Relaxed structures: Fm-3m CaF2(110) on Cmcm La3TaO7(001)

2 cells of CaF2(110) on 1 of La3TaO7(001), with [1-12] along [1-10]; the film is strained by +2.9% and −1.9% in the plane and +0.1% along its normal. The learned potential PET-MAD placed the film on the substrate, for up to three pairs of terminations. DFT then relaxed up to 6 Å on each side of the interface, with the rest of the substrate held and the rest of the film rigid, and the same atoms of each slab alone.

The interface (20 Ca, 40 F, 15 La, 35 O and 5 Ta atoms), relaxed in r2SCAN+rVV10:
115
Lattice="6.7355 0 0 2.5273 6.2433 0 0 0 50.4" pbc="T T F"
O 4.205 1.31 6.688
O 6.467 2.835 6.699
La 2.646 6.072 6.99
Ta 4.634 3.112 7.101
O 2.695 3.694 7.116
O 4.831 5.125 7.123
La 3.385 0.312 8.711
La 7.707 3.225 8.712
O 1.088 0.894 8.788
O 8.033 5.574 8.783
O 4.884 2.718 8.908
O 4.992 5.045 10.549
O 2.713 3.517 10.554
La 2.553 6.205 10.799
Ta 4.653 3.091 10.853
O 4.268 1.169 11.057
O 6.578 2.725 11.051
O 1.31 0.651 12.739
La 1.688 2.955 12.739
O 4.358 3.527 12.739
O 8.168 5.273 12.739
La 5.89 5.787 12.739
O 4.259 1.185 14.41
O 6.566 2.741 14.41
La 0 0 14.676
Ta 4.631 3.122 14.676
O 2.697 3.503 14.943
O 5.004 5.058 14.943
La 3.373 0.456 16.614
O 1.095 0.97 16.614
O 4.904 2.717 16.614
La 7.574 3.288 16.614
O 7.953 5.592 16.614
O 2.697 3.503 18.284
O 5.004 5.058 18.284
La 0 0 18.551
Ta 4.631 3.122 18.551
O 4.259 1.185 18.817
O 6.566 2.741 18.817
O 1.318 0.632 20.49
La 1.722 2.931 20.467
O 4.347 3.543 20.482
O 8.18 5.258 20.49
La 5.899 5.746 20.467
O 4.209 1.211 22.125
O 6.558 2.791 22.127
La 2.593 6.144 22.432
Ta 4.637 3.11 22.473
O 2.677 3.528 22.701
O 4.988 5.083 22.702
La 3.423 0.48 24.271
O 1.151 0.971 24.334
O 4.899 2.718 24.343
La 7.53 3.248 24.272
O 7.928 5.538 24.334
Ca 6.716 0.022 26.171
F 2.418 3.781 26.262
F 4.845 5.415 26.262
F 4.46 0.897 26.5
F 6.75 2.442 26.498
Ca 4.587 3.178 26.574
F 1.159 0.753 28.224
F 8.118 5.444 28.226
Ca 3.356 0.015 28.319
Ca 7.976 3.129 28.32
F 3.425 2.388 28.404
F 5.752 3.956 28.406
Ca 6.717 0.007 30.187
F 4.512 0.774 30.219
F 6.835 2.338 30.218
F 4.71 5.5 30.249
Ca 4.606 3.14 30.278
F 2.379 3.929 30.25
Ca 3.344 0.012 32.151
F 1.128 0.787 32.151
F 3.459 2.359 32.151
Ca 7.976 3.134 32.151
F 5.759 3.909 32.151
F 8.09 5.481 32.151
Ca 6.712 0.012 34.071
F 4.495 0.787 34.072
F 6.827 2.359 34.072
Ca 4.608 3.134 34.071
F 2.391 3.909 34.072
F 4.723 5.481 34.072
Ca 3.344 0.012 35.992
F 1.128 0.787 35.993
F 3.459 2.359 35.993
Ca 7.976 3.134 35.992
F 5.759 3.909 35.993
F 8.09 5.481 35.993
Ca 6.712 0.012 37.913
F 4.495 0.787 37.913
F 6.827 2.359 37.913
Ca 4.608 3.134 37.913
F 2.391 3.909 37.913
F 4.723 5.481 37.913
Ca 3.344 0.012 39.806
F 1.129 0.787 39.843
F 3.461 2.36 39.843
Ca 7.976 3.134 39.806
F 5.761 3.909 39.843
F 8.092 5.481 39.843
F 4.503 0.789 41.726
F 6.817 2.349 41.728
F 2.399 3.911 41.726
F 4.713 5.471 41.728
Ca 6.711 0.008 41.844
Ca 4.607 3.13 41.844
Ca 3.345 0.008 43.491
Ca 7.976 3.13 43.491
F 1.206 0.835 43.696
F 3.385 2.306 43.687
F 5.837 3.957 43.696
F 8.016 5.428 43.687

The strained slab of Fm-3m CaF2(110) alone (20 Ca and 40 F atoms), relaxed in r2SCAN+rVV10:
60
Lattice="6.7355 0 0 2.5273 6.2433 0 0 0 30.72" pbc="T T F"
F 4.565 0.822 6.719
F 6.754 2.297 6.72
F 2.461 3.943 6.719
F 4.65 5.419 6.72
Ca 4.607 3.12 6.902
Ca 9.239 6.242 6.902
Ca 7.975 3.12 8.56
Ca 5.87 6.242 8.56
F 1.135 0.78 8.671
F 3.448 2.339 8.67
F 5.766 3.902 8.671
F 8.079 5.461 8.67
Ca 6.711 0 10.592
F 4.494 0.776 10.555
F 6.824 2.346 10.555
Ca 4.606 3.121 10.592
F 2.39 3.897 10.555
F 4.72 5.467 10.555
Ca 3.342 0.001 12.478
F 1.125 0.775 12.479
F 3.457 2.348 12.478
Ca 7.973 3.122 12.478
F 5.757 3.897 12.479
F 8.088 5.469 12.478
Ca 6.71 0.001 14.399
F 4.493 0.775 14.399
F 6.824 2.348 14.399
Ca 4.606 3.122 14.399
F 2.389 3.897 14.399
F 4.72 5.469 14.399
Ca 3.342 0.001 16.32
F 1.125 0.775 16.32
F 3.457 2.348 16.32
Ca 7.973 3.122 16.32
F 5.757 3.897 16.32
F 8.088 5.469 16.32
Ca 6.71 0.001 18.241
F 4.493 0.775 18.241
F 6.824 2.348 18.241
Ca 4.606 3.122 18.241
F 2.389 3.897 18.241
F 4.72 5.469 18.241
Ca 3.342 0 20.133
Ca 7.973 3.122 20.133
F 1.127 0.775 20.171
F 3.459 2.348 20.17
F 5.758 3.897 20.171
F 8.09 5.47 20.17
F 4.501 0.778 22.053
F 6.815 2.337 22.055
F 2.397 3.899 22.053
F 4.711 5.459 22.055
Ca 4.605 3.118 22.171
Ca 9.236 6.24 22.171
Ca 7.974 3.118 23.818
Ca 5.87 6.24 23.818
F 1.203 0.823 24.023
F 3.382 2.294 24.014
F 5.835 3.945 24.023
F 8.014 5.416 24.014

The interface (20 Ca, 40 F, 15 La, 35 O and 5 Ta atoms), relaxed in r2SCAN+rVV10:
115
Lattice="6.7355 0 0 2.5273 6.2433 0 0 0 50.4" pbc="T T F"
O 1.303 1.067 6.918
O 4.942 2.657 6.886
O 7.79 5.439 6.92
La 3.519 0.588 6.961
La 7.394 3.206 6.969
O 4.972 5.099 8.45
O 2.672 3.551 8.452
Ta 4.609 3.154 8.719
La 2.635 6.086 8.654
O 4.149 1.249 9.085
O 6.547 2.858 9.09
O 1.314 0.623 10.661
La 1.709 2.925 10.702
O 4.334 3.562 10.692
O 8.193 5.261 10.656
La 5.91 5.756 10.703
O 4.259 1.185 12.34
O 6.566 2.741 12.34
La 0 0 12.606
Ta 4.631 3.122 12.606
O 2.697 3.503 12.873
O 5.004 5.058 12.873
La 3.373 0.456 14.544
O 1.095 0.97 14.544
O 4.904 2.717 14.544
La 7.574 3.288 14.544
O 7.953 5.592 14.544
O 2.697 3.503 16.214
O 5.004 5.058 16.214
La 0 0 16.481
Ta 4.631 3.122 16.481
O 4.259 1.185 16.748
O 6.566 2.741 16.748
O 1.31 0.651 18.418
La 1.688 2.955 18.418
O 4.358 3.527 18.418
O 8.168 5.273 18.418
La 5.89 5.787 18.418
O 4.265 1.197 20.119
O 6.554 2.742 20.118
La 2.536 6.227 20.321
Ta 4.624 3.133 20.386
O 2.688 3.515 20.602
O 4.997 5.071 20.603
La 3.389 0.432 22.308
O 1.107 0.939 22.254
La 7.59 3.263 22.308
O 7.974 5.569 22.253
O 4.823 2.836 22.359
La 6.714 0.029 24.099
O 2.709 3.543 24.055
O 4.957 5.058 24.074
O 4.405 1.103 24.349
O 6.58 2.572 24.348
Ta 4.616 3.14 24.321
F 1.243 0.757 26.143
Ca 1.268 3.086 26.104
F 8.107 5.381 26.146
Ca 5.926 6.217 26.102
F 3.568 2.528 26.232
F 5.627 3.892 26.254
F 4.522 0.764 28.066
F 6.858 2.327 28.076
F 2.397 3.909 28.137
F 4.731 5.488 28.139
Ca 2.53 6.235 28.125
Ca 4.628 3.131 28.174
Ca 3.363 0.002 30.023
F 1.139 0.784 30.036
F 3.478 2.334 30.042
Ca 7.997 3.122 30.024
F 5.793 3.896 30.043
F 8.104 5.481 30.032
Ca 6.731 0 31.951
F 4.515 0.775 31.952
F 6.846 2.348 31.952
Ca 4.627 3.122 31.951
F 2.411 3.897 31.952
F 4.742 5.469 31.952
Ca 3.364 0 33.872
F 1.147 0.775 33.873
F 3.478 2.348 33.872
Ca 7.995 3.122 33.872
F 5.779 3.897 33.873
F 8.11 5.469 33.872
Ca 6.731 0 35.793
F 4.515 0.775 35.793
F 6.846 2.348 35.793
Ca 4.627 3.122 35.793
F 2.411 3.897 35.793
F 4.742 5.469 35.793
Ca 3.364 0 37.714
F 1.147 0.775 37.714
F 3.478 2.348 37.714
Ca 7.995 3.122 37.714
F 5.779 3.897 37.714
F 8.11 5.469 37.714
Ca 6.731 0 39.607
F 4.516 0.775 39.644
F 6.848 2.348 39.643
Ca 4.627 3.122 39.607
F 2.412 3.897 39.644
F 4.744 5.47 39.643
F 1.155 0.778 41.526
F 3.469 2.337 41.528
F 5.786 3.899 41.526
F 8.1 5.459 41.528
Ca 7.994 3.118 41.644
Ca 5.89 6.24 41.644
Ca 4.628 3.118 43.292
Ca 9.259 6.24 43.292
F 4.593 0.823 43.496
F 6.772 2.295 43.487
F 2.489 3.945 43.496
F 4.668 5.416 43.487
